Relaxed structures from a DFT study of one Pt atom on free-standing pristine monolayer h-BN, at 2% biaxial tension

They can include metastable forms and reference structures, such as a clean host or a free molecule. Learned potentials proposed many of the starting structures, and made any amorphous part.

A slab (B36N36Pt), relaxed in r2SCAN+rVV10:
73
Lattice="15.2964 0 0 -7.6482 13.247 0 0 0 14" pbc="T T F"
N 1.29 0.734 6.006
N 3.829 0.735 5.98
N 6.373 0.736 5.98
N 8.917 0.735 5.988
N 11.456 0.734 6.014
N 14.021 0.736 6.024
B 2.558 1.472 5.991
B 5.101 1.472 5.98
B 7.645 1.472 5.985
B 10.188 1.472 6.001
N 2.552 2.946 5.991
N 5.099 2.944 5.981
N 7.646 2.944 5.986
N 10.194 2.946 6.002
N 0.005 2.959 6.008
N 12.74 2.959 6.013
B -1.275 3.687 6.003
B 1.279 3.687 5.992
B 3.825 3.681 5.983
B 6.373 3.68 5.983
B 8.92 3.681 5.992
B 11.467 3.688 6.001
N -1.275 5.156 5.986
N 1.276 5.157 5.981
N 3.824 5.153 5.981
N 6.373 5.152 5.984
N 8.921 5.153 5.989
N 11.469 5.157 5.99
B -2.551 5.891 5.986
B 0 5.891 5.982
B 2.55 5.89 5.98
B 5.099 5.888 5.982
B 7.647 5.888 5.986
B 10.195 5.89 5.988
N -2.55 7.361 5.983
N -0.001 7.361 5.98
N 2.548 7.36 5.98
N 5.098 7.358 5.985
N 7.648 7.358 5.988
N 10.197 7.36 5.986
B -3.825 8.096 5.983
B -1.275 8.096 5.981
B 1.274 8.096 5.98
B 3.823 8.093 5.983
B 6.373 8.094 5.99
B 8.923 8.093 5.986
N -3.823 9.567 5.982
N -1.275 9.567 5.98
N 1.272 9.567 5.981
N 3.82 9.563 5.987
N 6.373 9.564 5.999
N 8.926 9.563 5.987
B -5.097 10.301 5.984
B -2.549 10.303 5.98
B -0.001 10.303 5.981
B 2.547 10.301 5.986
B 5.094 10.296 5.999
B 7.652 10.295 5.998
N -5.095 11.773 5.984
N -2.549 11.774 5.979
N -0.002 11.774 5.982
N 2.545 11.773 5.989
N 5.088 11.763 6.013
N 7.657 11.763 6.011
B -6.368 12.507 6.001
B -3.822 12.511 5.981
B -1.275 12.511 5.98
B 1.271 12.511 5.986
B 3.817 12.508 6.007
B 0.034 1.492 6.096
B 12.712 1.492 6.1
B 6.373 12.472 6.1
Pt 14.021 0.736 8.021

A slab (B36N36Pt), relaxed in r2SCAN+rVV10:
73
Lattice="15.2964 0 0 -7.6482 13.247 0 0 0 14" pbc="T T F"
N 1.279 0.771 6.007
N 3.826 0.758 5.997
N 6.373 0.757 5.989
N 8.92 0.757 5.989
N 11.468 0.758 5.997
N 14.014 0.771 6.007
B -0.001 1.499 6
B 2.553 1.5 5.995
B 5.099 1.493 5.991
B 7.647 1.493 5.988
B 10.195 1.493 5.991
B 12.741 1.5 5.995
N -0.001 2.969 5.984
N 2.55 2.969 5.984
N 5.098 2.965 5.988
N 7.647 2.964 5.988
N 10.195 2.965 5.988
N 12.743 2.969 5.985
B -1.277 3.703 5.983
B 1.274 3.703 5.983
B 3.824 3.702 5.985
B 6.373 3.7 5.988
B 8.921 3.7 5.988
B 11.469 3.702 5.985
N -1.276 5.173 5.981
N 1.273 5.173 5.981
N 3.822 5.172 5.983
N 6.372 5.171 5.987
N 8.922 5.171 5.988
N 11.471 5.172 5.983
B -2.55 5.908 5.982
B -0.001 5.909 5.981
B 2.548 5.908 5.982
B 5.097 5.906 5.985
B 7.647 5.906 5.99
B 10.197 5.906 5.985
N -2.549 7.379 5.983
N -0.001 7.38 5.982
N 2.547 7.379 5.983
N 5.094 7.375 5.986
N 7.647 7.376 5.996
N 10.2 7.375 5.986
B -3.823 8.113 5.984
B -1.275 8.115 5.982
B 1.273 8.115 5.983
B 3.821 8.113 5.985
B 6.368 8.108 5.995
B 8.926 8.108 5.995
N -3.821 9.585 5.986
N -1.275 9.587 5.984
N 1.272 9.587 5.984
N 3.819 9.585 5.986
N 6.362 9.575 6.007
N 8.931 9.575 6.007
B -5.094 10.32 6.001
B -2.548 10.323 5.985
B -0.001 10.323 5.984
B 2.545 10.323 5.985
B 5.091 10.32 6.001
N -5.084 11.793 6.008
N -2.545 11.795 5.987
N -0.001 11.795 5.986
N 2.542 11.795 5.987
N 5.081 11.793 6.008
N 7.647 11.795 6.021
B -3.816 12.532 5.996
B -1.274 12.532 5.987
B 1.271 12.532 5.987
B 3.814 12.532 5.997
B 7.647 10.284 6.093
B -6.34 12.551 6.095
B 6.338 12.551 6.095
Pt 7.647 11.794 8.019

A slab (B36N36Pt), relaxed in r2SCAN+rVV10:
73
Lattice="15.2964 0 0 -7.6482 13.247 0 0 0 14" pbc="T T F"
N 13.987 0.717 5.937
N 2.552 2.946 5.924
B 3.822 3.68 5.942
N 1.278 0.724 6.024
N 3.821 0.731 5.988
N 6.365 0.731 5.976
N 8.911 0.73 5.973
N 11.454 0.728 5.961
B 2.557 1.475 5.997
B 5.095 1.469 5.973
B 7.639 1.467 5.973
B 10.184 1.466 5.971
B 12.728 1.46 5.963
N 5.094 2.94 5.957
N 7.64 2.939 5.972
N 10.186 2.939 5.977
N 12.734 2.939 5.992
N -0.01 2.954 6.025
B -1.299 3.685 6.021
B 1.281 3.686 5.998
B 6.367 3.676 5.965
B 8.913 3.675 5.977
B 11.46 3.674 5.989
N 6.366 5.148 5.967
N 8.914 5.147 5.98
N 11.462 5.147 5.994
N -1.287 5.151 6.009
N 1.268 5.152 5.99
N 3.818 5.151 5.958
B -2.563 5.886 6
B -0.009 5.885 6.001
B 2.544 5.887 5.974
B 5.092 5.885 5.966
B 7.639 5.883 5.976
B 10.187 5.883 5.989
N -2.56 7.356 5.996
N -0.01 7.355 5.993
N 2.54 7.356 5.977
N 5.09 7.356 5.972
N 7.639 7.355 5.98
N 10.188 7.355 5.991
B -3.835 8.09 5.994
B -1.285 8.091 5.994
B 1.265 8.091 5.984
B 3.815 8.091 5.973
B 6.364 8.091 5.976
B 8.913 8.09 5.988
N -3.834 9.561 5.996
N -1.285 9.562 5.991
N 1.263 9.562 5.981
N 3.812 9.561 5.973
N 6.363 9.562 5.977
N 8.913 9.562 5.994
B -5.108 10.294 5.999
B -2.559 10.298 5.994
B -0.011 10.298 5.985
B 2.538 10.297 5.974
B 5.086 10.296 5.971
B 7.637 10.297 5.988
N -5.106 11.766 6.008
N -2.559 11.77 5.993
N -0.011 11.769 5.981
N 2.536 11.768 5.97
N 5.082 11.764 5.961
N 7.637 11.768 5.991
B -6.381 12.488 6.02
B -3.831 12.506 6
B -1.284 12.506 5.984
B 1.263 12.505 5.974
B 3.809 12.504 5.963
B 6.353 12.502 5.963
B -0.039 1.45 6.086
Pt 0.641 1.843 8.076

A slab (B36N36Pt), relaxed in r2SCAN+rVV10:
73
Lattice="15.2964 0 0 -7.6482 13.247 0 0 0 14" pbc="T T F"
N 8.003 11.025 5.969
B -6.157 11.715 6.4
Pt -7.49 13.092 6.441
B 7.736 10.036 6.967
N -4.948 11.563 7.087
N 6.401 9.548 7.418
N 8.99 9.439 7.501
B -5.013 10.146 7.476
B -3.829 12.481 7.45
N 3.756 0.722 7.572
B 6.382 8.092 7.649
B 5.151 10.325 7.565
B 6.199 12.751 7.603
N 6.333 0.742 7.731
B 2.485 1.532 7.726
B 5.041 1.466 7.69
N 7.646 7.335 7.742
N 5.104 7.379 7.747
B 8.946 8.026 7.748
B 3.845 8.133 7.744
N 3.862 9.611 7.699
N -2.553 11.771 7.676
N 5.107 11.826 7.684
B -1.29 12.521 7.742
N 8.889 0.757 7.831
N 1.182 0.953 7.835
B 7.606 1.483 7.796
N 5.061 2.946 7.766
N 7.613 2.949 7.82
B 3.806 3.717 7.814
B 6.338 3.679 7.799
N 3.819 5.188 7.826
N 6.352 5.151 7.806
B 5.093 5.907 7.795
B 7.629 5.877 7.816
N 2.566 7.408 7.813
B 1.293 8.137 7.837
N -3.771 9.507 7.793
N -1.252 9.585 7.837
N 1.299 9.605 7.81
B -2.528 10.296 7.764
B 0.016 10.328 7.814
B 2.575 10.338 7.769
N -0.005 11.796 7.794
N 2.549 11.81 7.799
B 1.261 12.537 7.811
B 3.805 12.555 7.814
N 11.432 0.782 7.904
B 10.151 1.502 7.888
N 2.534 3.008 7.851
N 10.163 2.967 7.918
B 8.886 3.688 7.875
B 1.265 3.761 7.939
N 8.902 5.149 7.88
N 1.278 5.222 7.916
B 0.002 5.943 7.934
B 2.557 5.939 7.851
B 10.184 5.878 7.922
N 10.214 7.326 7.9
N -2.53 7.369 7.938
N 0.016 7.405 7.893
B -3.802 8.06 7.895
B -1.26 8.119 7.893
N 13.934 0.884 8.01
B 12.66 1.581 7.987
B -0.031 1.657 7.989
N 12.701 3.026 8.012
N -0.043 3.092 8.031
B 11.429 3.724 7.966
B -1.312 3.775 8.017
N -1.286 5.221 7.977
N 11.457 5.176 7.962
B -2.559 5.918 7.964

A slab (B36N36Pt), relaxed in r2SCAN+rVV10:
73
Lattice="15.2964 0 0 -7.6482 13.247 0 0 0 14" pbc="T T F"
N 1.257 0.711 6.021
N 3.822 0.709 6.006
N 6.361 0.71 5.985
N 8.905 0.711 5.984
N 11.449 0.71 5.985
N 13.988 0.709 6.006
B 5.09 1.447 5.994
B 7.632 1.447 5.985
B 10.177 1.447 5.985
B 12.72 1.447 5.994
N -0.024 2.933 6.005
N 2.537 2.933 6.005
N 5.084 2.921 5.995
N 7.631 2.919 5.987
N 10.178 2.919 5.987
N 12.725 2.921 5.995
B -1.298 3.662 5.994
B 1.257 3.662 5.999
B 3.811 3.662 5.994
B 6.357 3.656 5.989
B 8.905 3.655 5.987
B 11.452 3.656 5.989
N -1.295 5.132 5.984
N 1.257 5.131 5.984
N 3.808 5.132 5.984
N 6.356 5.127 5.987
N 8.905 5.127 5.988
N 11.453 5.127 5.987
B -2.569 5.864 5.985
B -0.019 5.865 5.983
B 2.532 5.865 5.983
B 5.082 5.864 5.985
B 7.63 5.862 5.988
B 10.179 5.862 5.987
N -2.567 7.335 5.984
N -0.018 7.336 5.982
N 2.531 7.336 5.982
N 5.08 7.335 5.984
N 7.63 7.333 5.988
N 10.18 7.333 5.988
B -3.841 8.068 5.986
B -1.293 8.071 5.982
B 1.256 8.071 5.981
B 3.806 8.07 5.982
B 6.354 8.068 5.986
B 8.905 8.069 5.991
N -3.839 9.538 5.986
N -1.291 9.542 5.982
N 1.256 9.542 5.982
N 3.804 9.542 5.983
N 6.352 9.538 5.986
N 8.905 9.538 5.998
B -5.113 10.27 5.997
B -2.566 10.276 5.984
B -0.017 10.278 5.982
B 2.53 10.278 5.982
B 5.079 10.276 5.984
B 7.626 10.27 5.997
N -5.107 11.738 6.009
N -2.564 11.748 5.985
N -0.017 11.749 5.982
N 2.53 11.749 5.982
N 5.077 11.748 5.985
N 7.62 11.738 6.009
B -3.836 12.482 6.001
B -1.29 12.485 5.984
B 1.256 12.486 5.982
B 3.803 12.485 5.984
B 6.349 12.482 6.001
B -0.053 1.467 6.092
B 2.566 1.467 6.092
B -6.392 12.447 6.096
Pt 1.258 0.715 8.019
